Relaxed structures: KLaTi2O6

In KLaTi2O6, every Ti atom was replaced by Sn or Hf. Each began in the structure of KLaTi2O6, and the atoms and the lattice relaxed within its symmetry.

KLaTi2O6 (C2/m), relaxed in TM (VASP):
{"group": "C2/m", "cell": {"a": 11.414, "b": 5.42, "c": 5.921, "beta": 111.95}, "sites": [["K", "2a", 0, 0, 0], ["La", "2d", 0, 0.5, 0.5], ["O", "4i", 0.1296, 0.5, 0.2591], ["O", "8j", 0.1462, 0.2527, 0.8194], ["Ti", "4i", 0.2221, 0.5, 0.0781]]}

KLaSn2O6 (C2/m), relaxed in PBEsol (our DFT code):
{"group": "C2/m", "cell": {"a": 11.746, "b": 5.664, "c": 6.021, "beta": 111.94}, "sites": [["K", "2a", 0, 0, 0], ["La", "2d", 0, 0.5, 0.5], ["O", "4i", 0.1235, 0.5, 0.2846], ["O", "8j", 0.1423, 0.251, 0.8207], ["Sn", "4i", 0.2222, 0.5, 0.0908]]}

KLaSn2O6 (C2/m), relaxed in TM (VASP):
{"group": "C2/m", "cell": {"a": 11.799, "b": 5.674, "c": 6.066, "beta": 112.2}, "sites": [["K", "2a", 0, 0, 0], ["La", "2d", 0, 0.5, 0.5], ["O", "4i", 0.1215, 0.5, 0.2794], ["O", "8j", 0.1424, 0.2505, 0.8188], ["Sn", "4i", 0.2216, 0.5, 0.0898]]}

KLaSn2O6 (C2/m), relaxed in HSE06 (our DFT code):
{"group": "C2/m", "cell": {"a": 11.771, "b": 5.653, "c": 6.029, "beta": 111.77}, "sites": [["K", "2a", 0, 0, 0], ["La", "2d", 0, 0.5, 0.5], ["O", "4i", 0.1246, 0.5, 0.2827], ["O", "8j", 0.1443, 0.2521, 0.8225], ["Sn", "4i", 0.2227, 0.5, 0.0907]]}

KLaHf2O6 (C2/m), relaxed in r2SCAN (our DFT code):
{"group": "C2/m", "cell": {"a": 11.822, "b": 5.706, "c": 6.041, "beta": 112.59}, "sites": [["Hf", "4i", 0.2241, 0.5, 0.0921], ["K", "2a", 0, 0, 0], ["La", "2d", 0, 0.5, 0.5], ["O", "4i", 0.1326, 0.5, 0.2902], ["O", "8j", 0.1417, 0.255, 0.8241]]}

KLaHf2O6 (C2/m), relaxed in HSE06 (our DFT code):
{"group": "C2/m", "cell": {"a": 11.821, "b": 5.714, "c": 6.034, "beta": 112.58}, "sites": [["Hf", "4i", 0.2241, 0.5, 0.0927], ["K", "2a", 0, 0, 0], ["La", "2d", 0, 0.5, 0.5], ["O", "4i", 0.1323, 0.5, 0.2903], ["O", "8j", 0.1421, 0.2557, 0.8237]]}

KLaSn2O6 (C2/m), held on the lattice of KLaTi2O6, relaxed in r2SCAN (our DFT code):
{"group": "C2/m", "cell": {"a": 11.396, "b": 5.413, "c": 5.903, "beta": 111.77}, "sites": [["K", "2a", 0, 0, 0], ["La", "2d", 0, 0.5, 0.5], ["O", "4i", 0.1386, 0.5, 0.3154], ["O", "8j", 0.137, 0.2501, 0.829], ["Sn", "4i", 0.225, 0.5, 0.0983]]}

KLaSn2O6 (C2/m), held on the lattice of KLaTi2O6, relaxed in PBEsol (our DFT code):
{"group": "C2/m", "cell": {"a": 11.333, "b": 5.388, "c": 5.869, "beta": 111.85}, "sites": [["K", "2a", 0, 0, 0], ["La", "2d", 0, 0.5, 0.5], ["O", "4i", 0.1428, 0.5, 0.3274], ["O", "8j", 0.1346, 0.2501, 0.8302], ["Sn", "4i", 0.2257, 0.5, 0.1018]]}

KLaSn2O6 (C2/m), held on the lattice of KLaTi2O6, relaxed in HSE06 (our DFT code):
{"group": "C2/m", "cell": {"a": 11.374, "b": 5.41, "c": 5.884, "beta": 111.77}, "sites": [["K", "2a", 0, 0, 0], ["La", "2d", 0, 0.5, 0.5], ["O", "4i", 0.1381, 0.5, 0.3142], ["O", "8j", 0.1375, 0.2506, 0.8288], ["Sn", "4i", 0.225, 0.5, 0.0984]]}
